Relaxed structures from a DFT study of one NH3 molecule in amorphous SiO2 of ordinary density, built by bond switching

They can include metastable forms, forms that only their symmetry keeps from distorting, and reference structures, such as a clean host or a free molecule. Many lattices were held, and may come from another functional. Learned potentials proposed many of the starting structures, and made any amorphous part.

A cell of the film with one added NH3 (3 H, 1 N, 72 O and 36 Si atoms), relaxed in r2SCAN+rVV10:
112
Lattice="11.4736 -0.0579 0.1384 -0.0578 11.8644 0.1829 0.1383 0.1832 11.6445" pbc="T T T"
O 4.344 7.273 0.307
O 6.026 10.262 0.263
O 9.336 9.662 0.496
Si 4.965 3.088 0.737
O 6.547 2.793 0.796
O 9.548 4.286 0.765
Si 0.661 0.989 0.899
O 11.364 2.34 0.912
O 11.053 11.557 1.012
O 8.846 1.75 1.071
O 4.791 4.565 1.393
Si 9.958 2.88 1.472
O 4.141 1.978 1.594
O 2.164 8.214 1.576
Si 3.731 7.841 1.677
Si 10.241 10.32 1.652
Si 5.736 10.177 1.847
O 4.494 9.194 2.107
O 11.251 9.172 2.171
O 1.321 0.806 2.341
O 5.467 11.672 2.358
Si 1.188 8.858 2.703
O 6.972 9.566 2.679
Si 4.653 1.005 2.796
Si 4.908 5.378 2.8
O 3.92 6.651 2.766
O 9.272 10.799 2.873
O 10.168 3.134 3.04
O 6.408 5.951 3.164
O 1.867 10.193 3.298
O 3.475 0.364 3.685
O 5.629 1.891 3.72
O 8.959 5.356 3.729
Si 8.173 9.903 3.679
Si 1.888 11.763 3.698
O 1.007 7.736 3.847
O 4.517 4.341 3.999
Si 10.148 4.324 4.116
O 0.034 5.266 4.067
O 8.898 8.513 4.136
Si 7.455 5.419 4.29
Si 5.53 3.224 4.612
O 6.999 3.901 4.648
Si 0.42 6.632 4.849
O 1.021 11.933 5.047
N 2.072 2.851 5.142
O 7.647 10.584 5.077
H 2.241 3.855 5.18
H 1.084 2.713 5.347
O 10.826 9.841 5.284
O 9.906 3.567 5.517
Si 9.808 8.583 5.484
O 10.036 0.478 5.655
O 7.498 6.234 5.707
O 10.572 7.192 5.721
H 2.586 2.441 5.922
O 1.466 6.292 6.02
Si 11.217 11.271 5.952
O 5.099 2.777 6.099
O 7.476 1.706 6.356
Si 8.883 0.95 6.719
O 8.843 8.939 6.741
Si 7.77 10.147 6.662
O 5.355 0.258 6.823
Si 5.969 1.737 6.983
Si 9.824 3.571 7.123
Si 7.514 5.712 7.248
O 3.679 6.263 7.322
O 6.355 9.739 7.322
O 0.142 11.002 7.338
O 8.625 4.568 7.543
Si 2.102 6.6 7.461
O 8.332 11.407 7.533
O 6.053 5.113 7.572
O 9.589 2.054 7.673
O 11.266 4.02 7.67
O 3.8 10.162 7.733
O 2.008 8.169 7.84
Si 5.264 10.797 7.921
Si 4.631 5.38 8.269
O 7.79 6.925 8.262
O 3.898 3.975 8.504
O 5.795 2.171 8.551
O 1.405 5.736 8.653
Si 2.859 9.259 8.683
Si 0.438 11.059 8.917
Si 0.416 4.487 8.964
O 0.71 0.756 9.082
O 3.251 1.593 9.202
Si 4.441 2.687 9.304
O 1.763 10.231 9.363
O 5.618 11.193 9.461
O 1.215 3.26 9.656
O 4.803 6.096 9.708
O 3.888 8.572 9.728
Si 1.752 1.735 9.819
Si 7.906 7.23 9.841
O 10.668 10.375 9.846
O 10.621 4.865 10.013
O 9.147 8.225 10.093
O 8.064 10.577 10.076
O 6.508 7.92 10.329
Si 4.927 7.538 10.418
O 8.481 3.228 10.484
Si 9.364 9.759 10.534
O 8.222 5.854 10.642
Si 6.733 11.263 10.637
O 4.669 3.143 10.834
Si 9.254 4.631 10.847
O 7.191 0.907 10.906
O 1.889 1.244 11.358
Si 7.828 2.214 11.598

A cell of the film with one added NH3 (3 H, 1 N, 72 O and 36 Si atoms), relaxed in r2SCAN+rVV10:
112
Lattice="11.4736 -0.0579 0.1384 -0.0578 11.8644 0.1829 0.1383 0.1832 11.6445" pbc="T T T"
O 4.324 7.394 0.335
O 5.997 10.41 0.295
O 9.268 9.925 0.473
Si 4.985 3.297 0.7
O 6.569 3.02 0.753
O 9.585 4.426 0.758
Si 0.712 1.111 1.019
O 11.381 2.451 1
O 8.843 1.91 1.082
O 11.093 11.672 1.153
O 4.793 4.76 1.381
O 4.175 2.165 1.529
Si 9.971 3.025 1.494
O 2.082 8.278 1.518
Si 3.659 7.966 1.675
Si 10.189 10.455 1.681
Si 5.665 10.314 1.869
O 11.093 9.178 2.123
O 4.401 9.339 2.114
O 1.446 0.984 2.412
O 5.388 11.806 2.379
Si 1.087 8.986 2.595
O 6.877 9.694 2.732
Si 4.65 1.219 2.761
Si 4.866 5.539 2.811
O 3.859 6.8 2.788
O 9.2 10.914 2.898
O 1.713 10.408 2.967
O 10.124 3.322 3.061
O 6.347 6.132 3.215
O 5.686 2.095 3.641
O 3.474 0.703 3.71
O 8.902 5.539 3.742
Si 8.098 10.036 3.713
Si 1.954 11.814 3.796
O 1.004 7.97 3.865
O 4.463 4.465 3.971
Si 10.111 4.523 4.121
O 11.462 5.428 4.175
O 8.833 8.659 4.187
Si 7.41 5.608 4.331
Si 5.504 3.379 4.596
O 6.943 4.103 4.721
H 3.622 10.101 4.743
O 0.91 0.334 4.767
Si 0.402 6.831 4.836
O 7.563 10.714 5.113
N 2.81 10.555 5.167
O 10.78 10.026 5.298
O 9.879 3.785 5.531
Si 9.772 8.762 5.514
H 2.191 9.804 5.483
O 9.908 0.642 5.642
O 7.477 6.429 5.744
O 10.565 7.387 5.736
Si 11.13 11.496 5.921
O 5 2.875 6.042
O 1.454 6.485 6
H 3.145 11.038 6
O 7.382 1.86 6.337
Si 8.788 1.127 6.722
Si 7.722 10.306 6.703
O 5.283 0.377 6.842
O 8.822 9.121 6.784
Si 5.877 1.877 6.96
Si 9.803 3.743 7.132
Si 7.493 5.88 7.277
O 3.671 6.444 7.312
O 0.127 11.239 7.304
Si 2.087 6.755 7.448
O 6.318 9.885 7.389
O 8.624 4.759 7.574
O 6.034 5.258 7.58
O 8.249 11.589 7.559
O 9.508 2.23 7.661
O 11.256 4.134 7.694
O 1.992 8.331 7.836
O 3.775 10.313 7.826
Si 5.242 10.953 7.996
Si 4.605 5.538 8.259
O 7.744 7.09 8.301
O 5.726 2.327 8.522
O 3.849 4.143 8.477
O 1.399 5.881 8.633
Si 2.803 9.402 8.743
Si 0.38 11.249 8.897
Si 0.405 4.64 8.977
O 0.669 0.929 9.112
O 3.206 1.766 9.243
Si 4.391 2.865 9.294
O 1.681 10.382 9.358
O 5.563 11.387 9.521
O 1.184 3.427 9.715
O 4.769 6.251 9.701
O 3.818 8.709 9.793
O 10.59 10.557 9.786
Si 1.71 1.893 9.878
Si 7.876 7.384 9.882
O 10.613 5.069 10.003
O 9.108 8.391 10.136
O 7.988 10.722 10.055
Si 4.891 7.675 10.443
O 6.469 8.065 10.365
O 8.515 3.376 10.473
Si 9.309 9.943 10.522
O 8.21 6.004 10.672
Si 6.699 11.431 10.68
O 4.677 3.365 10.799
O 7.181 1.068 10.944
Si 9.264 4.79 10.853
O 1.861 1.369 11.396
Si 7.843 2.386 11.598
